Relaxed structures: P63mc CdSe(11-20) on Ia-3 Lu2O3(100)

2 cells of CdSe(11-20) on 1 of Lu2O3(100), with [1-10-1] along [001]; the film is strained by +2.7% and −3.4% in the plane and +0.7% along its normal. The learned potential PET-MAD placed the film on the substrate, for up to three pairs of terminations. DFT then relaxed up to 6 Å on each side of the interface, with the rest of the substrate held and the rest of the film rigid, and the same atoms of each slab alone.

The strained slab of P63mc CdSe(11-20) alone (44 Cd and 44 Se atoms), relaxed in r2SCAN+rVV10:
88
Lattice="10.2395 0 0 0 10.2395 0 0 0 35.84" pbc="T T F"
Se 4.17 0.29 6.882
Se 4.789 4.797 6.882
Se 9.29 5.41 6.882
Se 9.909 9.917 6.88
Cd 3.51 2.683 7.572
Cd 7.176 4.13 7.574
Cd 8.63 7.802 7.571
Cd 2.056 9.25 7.575
Cd 5.497 0.127 9.137
Cd 9.748 1.001 9.141
Cd 0.377 5.245 9.137
Cd 4.628 6.121 9.142
Se 7.34 2.096 9.232
Se 1.478 2.842 9.235
Se 2.221 7.215 9.232
Se 6.597 7.963 9.235
Se 4.019 0.289 11.363
Cd 2.957 2.708 11.429
Cd 7.212 3.571 11.43
Se 4.793 4.634 11.36
Se 9.138 5.408 11.363
Cd 8.076 7.827 11.429
Cd 2.093 8.691 11.43
Se 9.913 9.754 11.36
Cd 5.478 0.135 13.562
Cd 9.76 0.971 13.56
Se 7.349 2.037 13.561
Se 1.423 2.843 13.562
Cd 0.359 5.255 13.562
Cd 4.64 6.091 13.56
Se 2.23 7.156 13.561
Se 6.543 7.962 13.562
Se 3.983 0.283 15.741
Cd 2.918 2.695 15.742
Cd 7.2 3.531 15.739
Se 4.79 4.596 15.74
Se 9.103 5.402 15.741
Cd 8.038 7.815 15.742
Cd 2.08 8.651 15.739
Se 9.909 9.716 15.74
Cd 5.478 0.135 17.922
Cd 9.76 0.971 17.919
Se 7.349 2.037 17.92
Se 1.423 2.843 17.921
Cd 0.359 5.255 17.922
Cd 4.64 6.091 17.919
Se 2.23 7.156 17.92
Se 6.543 7.962 17.921
Se 3.983 0.283 20.101
Cd 2.918 2.695 20.101
Cd 7.2 3.531 20.099
Se 4.79 4.596 20.1
Se 9.103 5.402 20.101
Cd 8.038 7.815 20.101
Cd 2.08 8.651 20.099
Se 9.909 9.716 20.1
Cd 5.478 0.135 22.281
Cd 9.76 0.971 22.278
Se 7.349 2.037 22.279
Se 1.423 2.843 22.28
Cd 0.359 5.255 22.281
Cd 4.64 6.091 22.278
Se 2.23 7.156 22.279
Se 6.543 7.962 22.28
Cd 2.958 2.708 24.412
Cd 7.213 3.571 24.41
Cd 8.077 7.828 24.412
Cd 2.093 8.691 24.41
Se 4.019 0.29 24.479
Se 4.794 4.635 24.479
Se 9.139 5.41 24.479
Se 9.914 9.755 24.479
Se 7.341 2.096 26.608
Se 1.478 2.842 26.606
Se 2.221 7.216 26.608
Se 6.598 7.962 26.606
Cd 5.497 0.126 26.705
Cd 9.748 1.001 26.698
Cd 0.378 5.246 26.705
Cd 4.629 6.121 26.698
Cd 3.51 2.684 28.269
Cd 7.177 4.131 28.266
Cd 8.63 7.803 28.269
Cd 2.057 9.251 28.266
Se 4.169 0.291 28.96
Se 4.79 4.798 28.959
Se 9.289 5.411 28.96
Se 9.91 9.918 28.959

The interface (44 Cd, 64 Lu, 96 O and 44 Se atoms), relaxed in r2SCAN+rVV10:
248
Lattice="10.2395 0 0 0 10.2395 0 0 0 60.48" pbc="T T F"
O 6.517 3.846 7.569
O 8.832 6.405 7.566
Lu 7.676 5.127 8.708
Lu 5.659 2.553 8.802
Lu 9.704 7.688 8.804
Lu 2.559 0.004 9.195
O 3.798 1.747 9.589
O 1.325 8.504 9.589
O 6.686 1.093 9.878
O 9.054 3.707 9.862
O 6.299 6.54 9.859
O 8.674 9.147 9.876
O 1.27 1.055 10.369
O 6.228 3.75 10.407
O 9.127 6.491 10.405
O 3.849 9.192 10.37
Lu 7.818 2.479 11.101
Lu 7.538 7.766 11.099
Lu 5.226 0.359 11.21
Lu 10.132 9.886 11.21
Lu 2.593 2.447 11.295
Lu 9.99 4.841 11.327
Lu 5.369 5.402 11.327
Lu 2.527 7.798 11.296
O 3.978 3.891 12.247
O 1.143 6.353 12.246
O 9.189 1.201 12.292
O 6.17 9.043 12.293
O 1.203 3.571 12.543
O 3.92 6.671 12.541
O 3.575 1.12 12.575
O 1.545 9.122 12.575
O 6.389 1.565 12.722
O 8.62 3.979 12.657
O 6.742 6.266 12.655
O 8.974 8.679 12.722
Lu 2.561 5.123 13.433
Lu 7.679 0.001 13.504
Lu 4.814 2.562 13.813
Lu 9.9 2.554 13.821
Lu 0.304 7.681 13.814
Lu 5.458 7.688 13.82
Lu 2.559 0 14.168
Lu 7.678 5.121 14.208
O 1.23 1.562 14.956
O 6.349 3.558 14.956
O 9.01 6.682 14.956
O 3.89 8.678 14.956
O 8.678 1.11 15.076
O 3.558 4.01 15.076
O 1.562 6.229 15.076
O 6.682 9.13 15.076
O 4.01 1.23 15.408
O 9.13 3.89 15.408
O 6.229 6.349 15.408
O 1.11 9.01 15.408
Lu 0 0.339 16.406
Lu 2.56 2.56 16.406
Lu 7.68 2.56 16.406
Lu 5.12 4.78 16.406
Lu 0 5.459 16.406
Lu 2.56 7.68 16.406
Lu 7.68 7.68 16.406
Lu 5.12 9.9 16.406
O 6.229 1.23 17.404
O 1.11 3.89 17.404
O 4.01 6.349 17.404
O 9.13 9.01 17.404
O 1.562 1.11 17.736
O 6.682 4.01 17.736
O 8.678 6.229 17.736
O 3.558 9.13 17.736
O 9.01 1.562 17.857
O 3.89 3.558 17.857
O 1.23 6.682 17.857
O 6.349 8.678 17.857
Lu 7.68 0 18.627
Lu 2.56 5.12 18.627
Lu 0.339 2.56 18.966
Lu 5.459 2.56 18.966
Lu 4.78 7.68 18.966
Lu 9.9 7.68 18.966
Lu 2.56 0 19.306
Lu 7.68 5.12 19.306
O 3.89 1.562 20.076
O 9.01 3.558 20.076
O 6.349 6.682 20.076
O 1.23 8.678 20.076
O 6.682 1.11 20.196
O 1.562 4.01 20.196
O 3.558 6.229 20.196
O 8.678 9.13 20.196
O 1.11 1.23 20.528
O 6.229 3.89 20.528
O 9.13 6.349 20.528
O 4.01 9.01 20.528
Lu 5.12 0.339 21.526
Lu 2.56 2.56 21.526
Lu 7.68 2.56 21.526
Lu 0 4.78 21.526
Lu 5.12 5.459 21.526
Lu 2.56 7.68 21.526
Lu 7.68 7.68 21.526
Lu 0 9.9 21.526
O 9.13 1.23 22.524
O 4.01 3.89 22.524
O 1.11 6.349 22.524
O 6.229 9.01 22.524
O 3.558 1.11 22.856
O 8.678 4.01 22.856
O 6.682 6.229 22.856
O 1.562 9.13 22.856
O 6.349 1.562 22.976
O 1.23 3.558 22.976
O 3.89 6.682 22.976
O 9.01 8.678 22.976
Lu 7.684 0.001 23.731
Lu 2.56 5.12 23.696
Lu 4.776 2.553 24.095
Lu 9.924 2.56 24.096
Lu 0.344 7.696 24.094
Lu 5.435 7.678 24.087
Lu 2.56 0.004 24.425
Lu 7.675 5.112 24.488
O 1.248 1.569 25.203
O 1.599 6.245 25.238
O 3.878 8.689 25.158
O 8.703 1.109 25.306
O 3.516 3.999 25.252
O 9.028 6.658 25.349
O 6.664 9.127 25.297
O 6.326 3.566 25.372
O 4.041 1.223 25.625
O 1.084 9.036 25.622
O 9.103 3.875 25.664
O 6.248 6.351 25.658
Lu 7.726 2.396 26.601
Lu 4.905 4.815 26.58
Lu 0.203 5.426 26.56
Lu 7.633 7.822 26.578
Lu 0.084 0.354 26.699
Lu 2.643 2.507 26.748
Lu 2.485 7.737 26.712
Lu 5.075 9.921 26.661
O 6.444 1.034 27.548
O 8.929 9.206 27.463
O 1.127 3.853 27.607
O 4.002 6.413 27.599
O 1.183 6.592 27.939
O 3.601 9.099 27.9
O 1.523 1.197 28.025
O 3.898 3.67 27.977
O 8.988 1.698 28.203
O 6.433 8.516 28.218
Lu 7.729 10.199 28.773
Lu 2.563 5.21 28.923
Lu 0.491 2.572 29.114
Lu 4.594 7.813 29.119
O 3.106 6.833 30.172
O 1.859 3.677 30.308
Se 9.206 5.04 30.468
Se 5.195 4.5 30.815
Se 9.911 9.527 30.838
Se 4.341 10.161 30.89
Cd 3.544 2.426 30.954
Cd 2.126 8.463 31.145
Cd 8.637 7.354 31.531
Cd 7.407 3.623 31.701
Cd 0.99 4.581 32.267
Cd 4.592 5.771 33.029
Se 1.744 2.219 33.138
Cd 9.956 0.551 33.224
Se 2.164 6.772 33.239
Se 6.66 7.556 33.187
Cd 5.564 9.997 33.188
Se 7.522 1.607 33.262
Se 9.415 4.87 35.105
Se 4.929 4.224 35.238
Se 9.919 9.222 35.33
Se 4.059 10.071 35.34
Cd 3.092 2.319 35.392
Cd 7.397 3.238 35.442
Cd 8.189 7.151 35.388
Cd 2.117 8.257 35.419
Cd 9.838 0.495 37.484
Se 7.427 1.56 37.485
Se 1.501 2.366 37.486
Cd 0.436 4.778 37.486
Cd 4.718 5.615 37.484
Se 2.307 6.68 37.485
Se 6.621 7.486 37.486
Cd 5.556 9.898 37.486
Cd 2.996 2.218 39.666
Cd 7.278 3.055 39.663
Se 4.867 4.12 39.664
Se 9.181 4.926 39.665
Cd 8.116 7.338 39.666
Cd 2.158 8.175 39.663
Se 9.987 9.24 39.664
Se 4.061 10.046 39.665
Cd 9.838 0.495 41.843
Se 7.427 1.56 41.844
Se 1.501 2.366 41.845
Cd 0.436 4.778 41.845
Cd 4.718 5.615 41.843
Se 2.307 6.68 41.844
Se 6.621 7.486 41.845
Cd 5.556 9.898 41.845
Cd 2.996 2.218 44.025
Cd 7.278 3.055 44.023
Se 4.867 4.12 44.024
Se 9.181 4.926 44.024
Cd 8.116 7.338 44.025
Cd 2.158 8.175 44.023
Se 9.987 9.24 44.024
Se 4.061 10.046 44.024
Cd 9.838 0.495 46.202
Se 7.427 1.56 46.203
Se 1.501 2.366 46.204
Cd 0.436 4.778 46.205
Cd 4.718 5.615 46.202
Se 2.307 6.68 46.203
Se 6.621 7.486 46.204
Cd 5.556 9.898 46.205
Cd 3.035 2.232 48.336
Cd 7.29 3.094 48.333
Cd 8.155 7.352 48.336
Cd 2.171 8.214 48.333
Se 4.872 4.159 48.403
Se 9.216 4.933 48.403
Se 9.992 9.278 48.403
Se 4.096 10.053 48.403
Se 7.418 1.62 50.532
Se 1.556 2.366 50.53
Se 2.298 6.739 50.532
Se 6.675 7.486 50.53
Cd 9.826 0.524 50.622
Cd 0.455 4.769 50.629
Cd 4.706 5.644 50.622
Cd 5.575 9.889 50.629
Cd 3.588 2.207 52.193
Cd 7.254 3.655 52.19
Cd 8.708 7.327 52.193
Cd 2.135 8.774 52.19
Se 4.868 4.322 52.883
Se 9.366 4.935 52.884
Se 9.988 9.441 52.883
Se 4.246 10.054 52.884
